Relaxed structures from a DFT study of an O vacancy near the interface of Al2O3 on GaN(0001)

They can include metastable forms and reference structures, such as a clean host or a free molecule. Learned potentials proposed many of the starting structures, and made any amorphous part.

A periodic cell (Al52Ga75H4N75O78, charge +1, net moment 1 μB), relaxed in r2SCAN:
284
Lattice="11.4785 0 0 -0.4415 11.47 0 -0.3313 -0.3754 23.6772" pbc="T T T"
N 2.546 3.986 0.046
N 7.889 5.492 0.045
N 0.806 10.072 0.047
N 8.766 2.451 0.126
N 10.975 4.773 0.139
N 6.976 8.55 0.147
N 6.553 0.17 0.229
N 0.349 1.677 0.195
N 4.761 6.262 0.168
N 1.7 7.052 0.247
N 3.92 9.368 0.177
N 10.061 7.822 0.293
N 9.167 10.883 0.278
Ga 5.179 1.476 0.685
Ga 2.162 2.193 0.714
Ga 7.381 3.735 0.688
Ga 4.322 4.468 0.749
Ga 10.495 2.998 0.792
Ga 1.251 5.232 0.799
Ga 9.596 5.997 0.82
Ga 6.573 6.745 0.775
Ga 3.496 7.573 0.817
Ga 0.355 8.341 0.845
Ga 5.684 9.824 0.827
Ga 2.555 10.615 0.755
Ga 10.975 11.326 0.804
Ga 8.314 0.723 0.858
Ga 8.697 9.076 0.887
N 5.193 1.439 2.662
N 2.119 2.198 2.673
N 10.511 2.966 2.733
N 7.403 3.724 2.675
N 4.314 4.484 2.705
N 1.242 5.256 2.737
N 6.54 6.782 2.73
N 2.549 10.618 2.709
N 10.96 11.367 2.741
N 8.295 0.686 2.78
N 9.622 6.009 2.761
N 3.446 7.561 2.75
N 0.362 8.322 2.772
N 8.731 9.085 2.806
N 5.656 9.851 2.76
Ga 3.439 0.932 3.346
Ga 5.646 3.212 3.336
Ga 6.515 0.179 3.372
Ga 0.36 1.689 3.366
Ga 8.732 2.478 3.378
Ga 2.558 3.971 3.366
Ga 10.954 4.745 3.391
Ga 7.847 5.494 3.367
Ga 4.771 6.269 3.356
Ga 1.684 7.037 3.395
Ga 10.065 7.798 3.397
Ga 6.963 8.564 3.408
Ga 3.879 9.352 3.375
Ga 0.802 10.105 3.404
Ga 9.184 10.877 3.403
N 6.516 0.176 5.317
N 3.425 0.929 5.301
N 0.347 1.685 5.318
N 8.736 2.463 5.33
N 5.643 3.218 5.292
N 2.542 3.977 5.319
N 10.944 4.743 5.34
N 7.847 5.509 5.315
N 4.76 6.283 5.307
N 1.667 7.035 5.339
N 10.062 7.801 5.342
N 6.965 8.582 5.349
N 3.869 9.35 5.323
N 0.785 10.098 5.343
N 9.182 10.874 5.347
Ga 5.186 1.442 5.95
Ga 4.317 4.494 5.926
Ga 11.389 -0.095 5.988
Ga 8.285 0.674 5.967
Ga 2.104 2.193 5.972
Ga 10.506 2.957 5.975
Ga 7.402 3.731 5.958
Ga 1.225 5.255 5.986
Ga 9.61 6.017 5.966
Ga 6.529 6.789 5.953
Ga 3.434 7.56 5.952
Ga 0.345 8.313 5.986
Ga 8.744 9.084 5.977
Ga 5.634 9.865 5.965
Ga 2.545 10.621 5.971
N -0.084 -0.108 7.94
N 8.28 0.661 7.92
N 5.168 1.447 7.896
N 2.089 2.192 7.931
N 10.504 2.946 7.933
N 7.399 3.733 7.908
N 4.31 4.506 7.869
N 9.599 6.015 7.914
N 6.534 6.808 7.897
N 3.423 7.568 7.9
N 0.341 8.305 7.938
N 8.758 9.082 7.924
N 5.626 9.881 7.913
N 2.527 10.62 7.918
N 1.209 5.257 7.954
Ga 8.724 2.446 8.537
Ga 5.62 3.227 8.514
Ga 2.564 3.977 8.526
Ga 4.762 6.294 8.49
Ga 6.971 8.611 8.514
Ga 3.857 9.358 8.539
Ga 6.498 0.204 8.568
Ga 3.417 0.921 8.57
Ga 0.331 1.659 8.604
Ga 10.896 4.742 8.568
Ga 7.835 5.522 8.555
Ga 1.672 7.053 8.57
Ga 10.06 7.781 8.583
Ga 0.784 10.076 8.605
Ga 9.185 10.872 8.574
N 4.771 6.316 10.416
N 6.978 8.662 10.448
N 6.455 0.262 10.528
N 3.383 0.915 10.527
N 8.715 2.449 10.476
N 5.602 3.248 10.451
N 2.586 3.977 10.483
N 10.864 4.737 10.543
N 7.803 5.525 10.52
N 10.061 7.746 10.538
N 3.845 9.374 10.482
N 9.2 10.881 10.52
N 0.313 1.624 10.592
N 1.69 7.03 10.555
N 0.793 10.014 10.569
Ga 7.371 3.715 11.044
Ga 1.211 5.218 10.979
Ga 2.09 2.205 11.124
Ga 10.453 2.921 11.117
Ga 4.351 4.56 11.077
Ga 6.504 6.864 11.063
Ga 3.48 7.586 11.083
Ga 8.764 9.104 11.086
Ga 5.624 9.921 11.054
Ga 8.265 0.665 11.175
Ga 5.095 1.532 11.194
Ga 0.33 8.235 11.248
Ga 2.525 10.605 11.202
Ga 9.527 6.011 11.266
Ga -0.525 11.263 11.281
H 8.314 0.603 12.706
O 1.098 5.032 12.814
O 6.588 7.364 12.834
O 1.811 2.413 12.95
O 7.271 3.352 12.87
O 4.731 4.787 12.937
O 3.88 7.523 12.888
O 9.069 8.962 12.918
O 5.354 9.984 12.877
O 4.622 2.033 12.989
O 10.375 3.006 13.06
O 9.033 6.121 13.133
O -0.244 10.68 13.071
O 2.567 10.842 13.099
O 0.222 7.852 13.163
Al 0.534 3.557 13.697
Al 8.148 7.664 13.654
Al 5.587 3.348 13.77
Al 5.317 8.364 13.796
Al 8.703 2.905 13.871
Al 4.012 6.091 13.918
Al 0.831 6.371 13.926
Al 4.173 10.834 13.937
Al 10.567 9.2 14.054
Al 2.972 2.356 14.318
Al 1.119 11.144 14.29
O 8.602 1.323 14.722
O -0.29 5.263 14.84
O 2.42 6.196 14.76
O 6.967 8.609 14.849
Al 9.351 5.727 14.908
O 5.466 0.489 14.99
O 0.357 0.827 15.048
O 4.135 3.551 15.05
O 4.273 9.393 14.973
O 5.081 6.851 15.066
O 9.634 7.626 15.096
O 2.979 0.779 15.239
O 6.651 2.974 15.222
O 1.415 3.173 15.217
O 8.964 4.014 15.173
O 0.704 9.645 15.243
O 9.43 10.254 15.212
Al 10.101 0.514 15.308
Al 6.971 1.172 15.567
O 7.528 5.936 15.686
Al 7.947 9.646 15.931
Al 6.5 7.316 16.125
Al 7.448 4.215 16.284
Al 0.583 2.082 16.383
Al 4.419 0.855 16.509
Al 2.434 6.5 16.501
O 7.208 11.096 16.534
Al -0.123 5.115 16.636
O 10.323 1.548 16.735
Al 4.087 9.147 16.658
Al 4.283 3.909 16.773
O 2.611 8.217 16.84
O 0.75 6.579 16.893
Al 0.971 9.048 16.88
O 9.745 5.832 16.963
Al 9.612 7.621 16.995
O 7.969 8.29 17.086
O 6.092 1.443 17.196
O 3.723 2.338 17.436
O 5.893 4.479 17.375
O 3.193 5.204 17.436
O 5.338 8.048 17.358
O 10.757 8.905 17.433
O 3.963 10.742 17.446
O 0.18 3.579 17.462
O 8.51 3.82 17.767
Al 9.521 2.43 18
Al 7.105 0.368 18.055
O 1.564 9.804 18.491
O 8.496 1.154 18.721
Al 9.074 5.371 18.68
O 9.697 7.234 19.013
Al 5.086 7.666 19.071
Al 10.256 9.264 19.118
Al 3.525 2.363 19.223
Al 5.947 4.658 19.184
O 5.884 10.798 19.244
Al 1.542 -0.129 19.292
Al 4.061 10.626 19.328
O -0.622 11.016 19.272
O 10.611 2.177 19.412
Al 0.331 3.488 19.364
O 2.187 3.603 19.39
O 10.735 4.963 19.38
Al 2.931 5.314 19.366
O 4.667 5.99 19.414
O 3.749 8.787 19.432
O 8.689 10.127 19.375
O 3.287 0.581 19.493
O 1.669 6.611 19.469
Al 9.866 0.484 19.664
O 4.978 3.258 19.745
O 7.568 5.22 19.706
Al 1.948 8.406 19.666
Al -0.2 6.657 19.816
O 6.51 8.101 19.938
Al 7.106 9.702 19.867
O 0.117 8.487 20.09
O 1.575 -0.324 21.169
O 0.535 3.628 21.286
O 3.078 5.113 21.285
O 3.938 10.634 21.284
O 9.367 0.632 21.402
O 6.783 2.041 21.379
O 3.421 2.246 21.437
O 10.776 6.291 21.547
O 2.046 8.618 21.48
Al 5.34 2.951 21.63
O 8.988 3.848 21.577
O 5.847 4.785 21.57
O 7.24 9.773 21.636
Al 3.143 0.431 21.741
Al 7.635 5.139 21.67
O 8.03 6.925 21.727
O 4.84 7.64 21.735
O 10.032 9.249 21.743
Al 2.243 3.629 21.833
Al 0.475 9.542 21.795
Al 8.394 2.124 21.926
Al 6.643 8.074 21.891
Al 10.622 4.506 21.951
Al 4.497 5.893 21.989
Al 3.673 8.999 22.001
Al 9.637 7.513 22.149
Al 8.775 10.475 22.139
H 6.268 -0.226 22.886
H -0.012 1.283 22.851
H 1.367 6.709 22.905
N 5.275 2.86 23.645
N 3.101 0.512 23.661

A periodic cell (Al52Ga75H4N75O78, charge +2), relaxed in r2SCAN:
284
Lattice="11.4785 0 0 -0.4415 11.47 0 -0.3313 -0.3754 23.6772" pbc="T T T"
N 3.437 0.904 0.026
N 8.781 2.471 0.123
N 2.562 3.999 0.067
N 10.982 4.8 0.144
N 7.897 5.516 0.052
N 6.986 8.579 0.146
N 0.817 10.068 0.082
N 6.561 0.195 0.231
N 0.361 1.694 0.202
N 4.773 6.285 0.168
N 3.933 9.395 0.17
N 1.709 7.068 0.264
N 10.055 7.849 0.332
N 9.176 10.918 0.265
Ga 5.193 1.496 0.699
Ga 2.163 2.214 0.742
Ga 7.4 3.756 0.691
Ga 10.507 3.024 0.795
Ga 4.335 4.492 0.756
Ga 1.256 5.25 0.811
Ga 9.603 6.017 0.835
Ga 6.584 6.773 0.778
Ga 3.505 7.595 0.818
Ga 5.693 9.848 0.831
Ga 2.563 10.619 0.781
Ga 10.982 11.341 0.811
Ga 8.325 0.748 0.861
Ga 0.357 8.344 0.877
Ga 8.699 9.116 0.897
N 5.198 1.457 2.668
N 2.122 2.213 2.691
N 10.515 2.983 2.736
N 7.406 3.74 2.674
N 4.321 4.5 2.708
N 1.246 5.269 2.747
N 6.544 6.801 2.732
N 2.554 10.631 2.726
N 10.964 11.382 2.748
N 8.298 0.705 2.782
N 9.624 6.023 2.772
N 3.452 7.578 2.751
N 0.365 8.333 2.796
N 8.73 9.109 2.815
N 5.659 9.87 2.762
Ga 5.652 3.229 3.342
Ga 6.52 0.196 3.376
Ga 3.445 0.947 3.354
Ga 0.36 1.704 3.373
Ga 8.736 2.496 3.379
Ga 2.563 3.988 3.373
Ga 10.957 4.76 3.398
Ga 7.848 5.511 3.369
Ga 4.775 6.287 3.357
Ga 1.691 7.05 3.401
Ga 10.062 7.815 3.401
Ga 6.964 8.582 3.413
Ga 3.886 9.365 3.383
Ga 0.804 10.12 3.414
Ga 9.186 10.897 3.41
N 6.514 0.189 5.322
N 3.428 0.944 5.308
N 0.345 1.697 5.325
N 8.734 2.477 5.332
N 5.643 3.229 5.296
N 2.542 3.989 5.326
N 10.943 4.755 5.346
N 7.843 5.52 5.318
N 4.757 6.295 5.309
N 1.668 7.046 5.344
N 10.057 7.814 5.345
N 3.871 9.361 5.329
N 6.961 8.594 5.354
N 0.785 10.111 5.352
N 9.178 10.888 5.354
Ga 4.317 4.505 5.926
Ga 11.385 -0.083 5.988
Ga 8.281 0.688 5.966
Ga 5.188 1.455 5.954
Ga 2.102 2.204 5.971
Ga 10.503 2.969 5.975
Ga 7.401 3.744 5.959
Ga 1.223 5.267 5.986
Ga 9.606 6.029 5.964
Ga 6.525 6.8 5.952
Ga 3.433 7.572 5.952
Ga 0.341 8.321 5.979
Ga 8.74 9.095 5.975
Ga 5.634 9.879 5.969
Ga 2.549 10.633 5.967
N -0.096 -0.103 7.943
N 8.269 0.672 7.922
N 5.167 1.457 7.906
N 2.083 2.197 7.935
N 10.497 2.953 7.936
N 7.393 3.74 7.911
N 4.306 4.511 7.87
N 9.591 6.024 7.913
N 6.523 6.812 7.899
N 3.415 7.579 7.902
N 0.332 8.311 7.93
N 8.746 9.086 7.923
N 5.622 9.892 7.923
N 2.534 10.632 7.915
N 1.201 5.267 7.955
Ga 8.716 2.453 8.535
Ga 5.617 3.237 8.516
Ga 2.556 3.987 8.514
Ga 4.748 6.3 8.483
Ga 6.961 8.613 8.509
Ga 3.855 9.363 8.537
Ga 6.493 0.213 8.576
Ga 3.416 0.932 8.563
Ga 0.323 1.665 8.595
Ga 10.886 4.751 8.561
Ga 7.829 5.529 8.55
Ga 1.663 7.064 8.565
Ga 10.052 7.789 8.576
Ga 0.788 10.081 8.569
Ga 9.165 10.874 8.559
N 4.741 6.316 10.41
N 6.953 8.652 10.446
N 3.384 0.928 10.538
N 8.702 2.449 10.476
N 5.597 3.253 10.462
N 2.571 3.984 10.469
N 10.848 4.739 10.538
N 7.792 5.529 10.517
N 10.047 7.755 10.534
N 3.842 9.377 10.495
N 0.814 10.021 10.525
N 9.16 10.869 10.51
N 6.448 0.267 10.552
N 0.298 1.614 10.595
N 1.673 7.046 10.551
Ga 7.369 3.722 11.049
Ga 1.195 5.232 10.957
Ga 6.475 6.853 11.038
Ga 2.075 2.216 11.104
Ga 10.438 2.923 11.106
Ga 4.332 4.562 11.064
Ga 3.46 7.585 11.088
Ga 8.733 9.087 11.078
Ga 5.621 9.918 11.054
Ga 8.259 0.674 11.184
Ga 5.091 1.546 11.196
Ga 0.309 8.254 11.246
Ga 2.53 10.62 11.161
Ga -0.553 11.227 11.191
Ga 9.516 6.017 11.265
H 8.334 0.645 12.727
O 1.08 5.031 12.788
O 6.491 7.298 12.825
O 1.861 2.462 12.93
O 7.279 3.345 12.881
O 4.721 4.776 12.927
O 3.832 7.523 12.906
O 8.94 8.881 12.91
O 5.358 9.973 12.889
O -0.317 10.348 12.89
O 4.608 2.062 13.032
O 10.366 3.003 13.052
O 8.976 6.08 13.137
O 0.153 7.769 13.132
O 2.555 10.87 13.163
Al 0.528 3.561 13.638
Al 8.037 7.579 13.636
Al 5.621 3.386 13.785
Al 5.282 8.332 13.808
Al 8.711 2.899 13.896
Al 4 6.066 13.911
Al 0.828 6.35 13.913
Al 4.199 10.795 13.948
Al 10.424 9.019 14.028
Al 0.966 10.804 14.041
Al 3.082 2.408 14.239
O 0.355 0.681 14.583
O 2.411 6.153 14.742
O 8.646 1.345 14.836
O -0.316 5.323 14.845
O 6.925 8.551 14.839
Al 9.336 5.728 14.911
O 5.296 0.552 15.039
O 4.292 9.392 14.995
O 4.166 3.596 15.085
O 5.041 6.816 15.094
O 9.584 7.616 15.102
Al 10.167 0.475 15.242
O 6.67 2.96 15.226
O 1.36 3.252 15.169
O 8.988 4.011 15.192
O 0.658 9.496 15.205
O 9.396 10.233 15.167
O 2.75 1.079 15.568
Al 6.917 1.159 15.574
O 7.519 5.907 15.71
Al 1.004 1.714 15.87
Al 7.906 9.627 15.888
Al 6.476 7.285 16.146
Al 7.492 4.171 16.334
Al 2.496 6.509 16.463
O 7.092 11.048 16.459
Al 4.397 0.932 16.634
O 10.839 1.428 16.628
Al -0.114 5.191 16.622
Al 4.111 9.176 16.69
Al 4.307 3.936 16.818
O 0.773 6.712 16.815
O 2.672 8.208 16.81
Al 0.934 8.805 16.838
O 9.752 5.87 17.017
Al 9.555 7.638 17.047
O 7.926 8.308 17.085
O 6.118 1.457 17.222
O 5.927 4.465 17.423
O 3.19 5.224 17.445
O 5.339 8.048 17.374
O 10.722 8.92 17.414
O 3.964 10.769 17.477
O 3.762 2.404 17.561
O 0.009 3.732 17.568
Al 9.947 2.508 17.782
O 8.627 3.745 17.753
Al 7.226 0.412 18.021
O 8.76 1.145 18.402
O 1.567 9.686 18.476
Al 9.087 5.284 18.69
O 9.71 7.308 19.045
Al 5.109 7.678 19.09
Al 10.274 9.268 19.11
Al 5.954 4.662 19.232
O 5.947 10.876 19.235
O -0.545 11.046 19.197
Al 3.503 2.384 19.345
Al 4.101 10.659 19.333
O 3.147 0.574 19.395
O 10.784 2.152 19.378
Al 0.329 3.584 19.417
O 2.17 3.632 19.389
Al 2.927 5.325 19.376
O 4.669 6.002 19.426
O 8.737 10.172 19.392
Al 1.153 11.113 19.436
O 1.634 6.597 19.465
O 3.78 8.81 19.459
Al 9.942 0.541 19.59
O 10.661 4.999 19.571
O 7.585 5.213 19.701
Al 1.975 8.365 19.685
O 4.98 3.267 19.824
Al -0.241 6.704 19.886
O 6.536 8.143 19.936
Al 7.143 9.742 19.862
O 0.133 8.525 20.136
O 1.141 11.082 21.246
O 9.394 0.677 21.337
O 0.549 3.675 21.323
O 3.096 5.116 21.294
O 3.918 10.688 21.26
O 6.831 2.06 21.362
O 3.336 2.21 21.39
O 2.076 8.584 21.496
O 9.002 3.881 21.597
O 5.877 4.823 21.571
O 10.811 6.374 21.629
O 7.257 9.812 21.632
Al 5.414 2.987 21.654
Al 7.661 5.17 21.686
O 8.042 6.953 21.73
O 4.863 7.664 21.729
Al 3.114 0.434 21.825
O 10.041 9.276 21.775
Al 8.437 2.154 21.924
Al 2.242 3.648 21.866
Al 10.63 4.567 21.946
Al 6.662 8.11 21.892
Al 0.48 9.479 21.854
Al 4.512 5.916 21.992
Al 3.694 9.021 21.993
Al 8.796 10.527 22.118
Al 9.628 7.557 22.195
H 6.286 -0.199 22.889
H 0.002 1.307 22.858
H 1.361 6.725 22.922
N 5.283 2.877 23.632

A periodic cell (Al52Ga75H4N75O78, charge +2), relaxed in r2SCAN:
284
Lattice="11.4785 0 0 -0.4415 11.47 0 -0.3313 -0.3754 23.6772" pbc="T T T"
N 3.429 0.88 0.022
N 2.546 3.973 0.042
N 7.889 5.484 0.04
N 8.769 2.445 0.124
N 6.98 8.552 0.142
N 0.81 10.043 0.081
N 6.555 0.169 0.228
N 0.352 1.665 0.202
N 10.976 4.761 0.159
N 4.762 6.257 0.159
N 3.928 9.37 0.167
N 1.702 7.04 0.254
N 10.058 7.811 0.305
N 9.172 10.882 0.276
Ga 5.186 1.472 0.698
Ga 2.156 2.19 0.737
Ga 7.383 3.729 0.688
Ga 4.323 4.463 0.745
Ga 10.495 2.985 0.806
Ga 1.256 5.223 0.811
Ga 9.592 5.989 0.832
Ga 6.575 6.745 0.771
Ga 3.499 7.57 0.815
Ga 5.689 9.822 0.83
Ga 2.559 10.595 0.78
Ga 10.978 11.314 0.817
Ga 8.318 0.718 0.863
Ga 0.351 8.316 0.872
Ga 8.699 9.076 0.892
N 5.195 1.437 2.664
N 2.12 2.195 2.684
N 10.512 2.96 2.74
N 7.402 3.72 2.669
N 4.316 4.48 2.697
N 1.245 5.251 2.743
N 6.542 6.78 2.723
N 3.449 7.559 2.746
N 2.552 10.611 2.721
N 10.963 11.362 2.748
N 8.297 0.683 2.78
N 9.621 6.004 2.767
N 0.362 8.312 2.788
N 8.732 9.083 2.808
N 5.658 9.849 2.759
Ga 5.648 3.211 3.337
Ga 6.518 0.176 3.375
Ga 3.442 0.928 3.352
Ga 0.36 1.684 3.375
Ga 8.731 2.475 3.381
Ga 2.562 3.969 3.372
Ga 10.955 4.741 3.396
Ga 7.845 5.491 3.367
Ga 4.773 6.267 3.353
Ga 1.689 7.032 3.402
Ga 10.062 7.794 3.405
Ga 6.965 8.562 3.409
Ga 3.884 9.346 3.382
Ga 0.803 10.098 3.412
Ga 9.185 10.874 3.408
N 6.518 0.176 5.317
N 3.428 0.929 5.303
N 0.349 1.684 5.323
N 8.735 2.464 5.329
N 5.644 3.219 5.289
N 2.545 3.977 5.322
N 10.945 4.744 5.341
N 7.846 5.509 5.313
N 4.762 6.284 5.302
N 1.67 7.036 5.343
N 10.062 7.802 5.346
N 6.967 8.583 5.348
N 3.872 9.349 5.325
N 0.787 10.097 5.346
N 9.183 10.875 5.348
Ga 5.19 1.444 5.947
Ga 4.321 4.497 5.924
Ga 11.39 -0.096 5.989
Ga 8.287 0.674 5.965
Ga 2.107 2.193 5.971
Ga 10.505 2.958 5.971
Ga 7.402 3.733 5.956
Ga 1.227 5.256 5.984
Ga 9.609 6.018 5.963
Ga 6.53 6.79 5.951
Ga 3.438 7.56 5.952
Ga 0.346 8.314 5.987
Ga 8.745 9.086 5.978
Ga 5.637 9.866 5.965
Ga 2.546 10.619 5.971
N -0.082 -0.106 7.938
N 8.283 0.665 7.918
N 5.172 1.452 7.892
N 2.092 2.195 7.931
N 10.502 2.951 7.928
N 7.398 3.738 7.906
N 4.314 4.512 7.866
N 9.597 6.021 7.91
N 6.534 6.813 7.895
N 3.427 7.572 7.9
N 0.342 8.313 7.939
N 8.759 9.089 7.925
N 5.628 9.885 7.913
N 2.527 10.62 7.916
N 1.21 5.263 7.951
Ga 8.721 2.45 8.529
Ga 5.621 3.232 8.51
Ga 2.568 3.984 8.511
Ga 7.835 5.528 8.55
Ga 4.765 6.299 8.488
Ga 6.973 8.616 8.51
Ga 3.859 9.363 8.535
Ga 6.502 0.208 8.561
Ga 3.424 0.919 8.556
Ga 0.329 1.662 8.589
Ga 10.894 4.748 8.553
Ga 1.675 7.061 8.56
Ga 10.06 7.787 8.576
Ga 0.785 10.083 8.607
Ga 9.187 10.879 8.572
N 4.773 6.322 10.418
N 6.982 8.67 10.445
N 6.46 0.272 10.521
N 3.394 0.911 10.514
N 8.708 2.455 10.469
N 5.601 3.254 10.451
N 2.587 3.987 10.471
N 10.861 4.746 10.529
N 7.803 5.534 10.516
N 1.693 7.044 10.547
N 10.061 7.757 10.533
N 3.847 9.384 10.48
N 9.206 10.895 10.52
N 0.31 1.633 10.577
N 0.793 10.028 10.579
Ga 1.209 5.234 10.942
Ga 7.371 3.725 11.036
Ga 5.628 9.93 11.04
Ga 2.097 2.202 11.063
Ga 10.446 2.929 11.083
Ga 4.351 4.567 11.068
Ga 6.507 6.874 11.059
Ga 3.484 7.597 11.073
Ga 8.769 9.118 11.075
Ga 8.266 0.672 11.172
Ga 5.099 1.536 11.177
Ga 0.33 8.245 11.237
Ga 2.528 10.61 11.207
Ga 9.527 6.023 11.251
Ga -0.521 11.278 11.288
H 8.311 0.615 12.703
O 1.08 5.051 12.783
O 6.591 7.376 12.835
O 1.847 2.377 12.895
O 7.276 3.37 12.868
O 4.726 4.787 12.94
O 3.892 7.547 12.881
O 9.076 8.998 12.911
O 5.37 10.006 12.866
O 4.623 2.041 12.993
O 10.391 3.013 13.045
O 9.033 6.149 13.123
O -0.24 10.726 13.103
O 2.576 10.851 13.11
O 0.224 7.877 13.151
Al 0.589 3.525 13.555
Al 8.154 7.699 13.639
Al 5.602 3.363 13.769
Al 5.326 8.389 13.78
Al 8.711 2.934 13.866
Al 4.027 6.111 13.896
Al 0.839 6.391 13.9
Al 4.193 10.851 13.924
Al 10.574 9.225 14.048
Al 3.042 2.326 14.239
Al 1.133 11.14 14.328
O 8.603 1.345 14.712
O 2.431 6.192 14.729
O 6.962 8.631 14.843
O -0.293 5.396 14.88
Al 9.361 5.76 14.882
O 5.465 0.515 14.993
O 4.309 9.421 14.966
O 0.367 0.859 15.102
O 1.418 3.254 15.1
O 4.152 3.512 15.062
O 5.073 6.858 15.075
O 9.595 7.667 15.082
O 2.973 0.792 15.24
O 6.673 3 15.22
O 8.98 4.052 15.167
O 9.425 10.282 15.224
Al 10.093 0.535 15.306
O 0.694 9.621 15.263
Al 6.97 1.203 15.565
O 7.539 5.966 15.722
Al 7.924 9.688 15.916
Al 6.493 7.34 16.119
Al 0.432 2.316 16.182
Al 7.45 4.244 16.286
Al 4.411 0.873 16.506
Al 2.514 6.521 16.456
O 7.207 11.142 16.538
Al 4.128 9.176 16.647
O 10.295 1.675 16.684
Al -0.097 5.271 16.655
Al 4.273 3.884 16.781
O 2.695 8.218 16.809
O 0.801 6.761 16.852
Al 9.56 7.682 16.946
Al 0.959 8.843 16.854
O 9.762 5.913 17.008
O 7.945 8.354 17.096
O 6.08 1.478 17.2
O 0.259 3.685 17.403
O 5.881 4.463 17.385
O 3.172 5.194 17.422
O 5.357 8.067 17.365
O 10.734 8.898 17.442
O 3.681 2.323 17.462
O 3.975 10.758 17.451
O 8.517 3.871 17.767
Al 9.486 2.464 18.007
Al 7.093 0.403 18.062
O 1.574 9.677 18.498
O 8.511 1.166 18.721
Al 9.06 5.43 18.694
O 9.673 7.275 19.101
Al 5.107 7.663 19.073
Al 10.249 9.226 19.126
Al 5.942 4.648 19.193
O 5.886 10.816 19.249
O -0.565 11.063 19.186
O 10.671 2.188 19.334
Al 3.503 2.34 19.265
Al 4.051 10.616 19.314
O 3.13 0.55 19.393
Al 0.326 3.549 19.358
O 2.168 3.581 19.373
O 10.73 4.996 19.353
Al 2.932 5.292 19.357
O 4.662 5.985 19.403
O 8.73 10.161 19.406
Al 1.135 11.097 19.441
O 1.646 6.57 19.471
O 3.767 8.773 19.459
Al 9.902 0.494 19.648
O 7.559 5.23 19.71
Al 1.974 8.335 19.691
O 4.968 3.235 19.759
Al -0.221 6.666 19.861
O 6.53 8.118 19.932
Al 7.126 9.721 19.862
O 0.128 8.49 20.127
O 1.123 11.067 21.248
O 0.525 3.647 21.273
O 3.09 5.081 21.27
O 3.891 10.655 21.251
O 9.416 0.647 21.39
O 6.807 2.033 21.361
O 3.366 2.192 21.39
O 2.062 8.559 21.5
Al 5.372 2.946 21.633
O 8.998 3.846 21.569
O 5.851 4.777 21.557
O 10.773 6.281 21.574
O 7.251 9.789 21.631
Al 7.637 5.138 21.676
O 8.025 6.922 21.731
O 4.854 7.634 21.725
Al 3.111 0.413 21.822
Al 2.231 3.615 21.836
O 10.036 9.236 21.762
Al 8.412 2.121 21.929
Al 6.652 8.083 21.889
Al 0.475 9.458 21.86
Al 10.62 4.501 21.985
Al 4.5 5.885 21.983
Al 3.685 8.993 21.991
Al 8.792 10.484 22.137
Al 9.624 7.504 22.166
H 6.28 -0.223 22.885
H -0.016 1.271 22.859
H 1.362 6.696 22.912
N 5.271 2.849 23.628
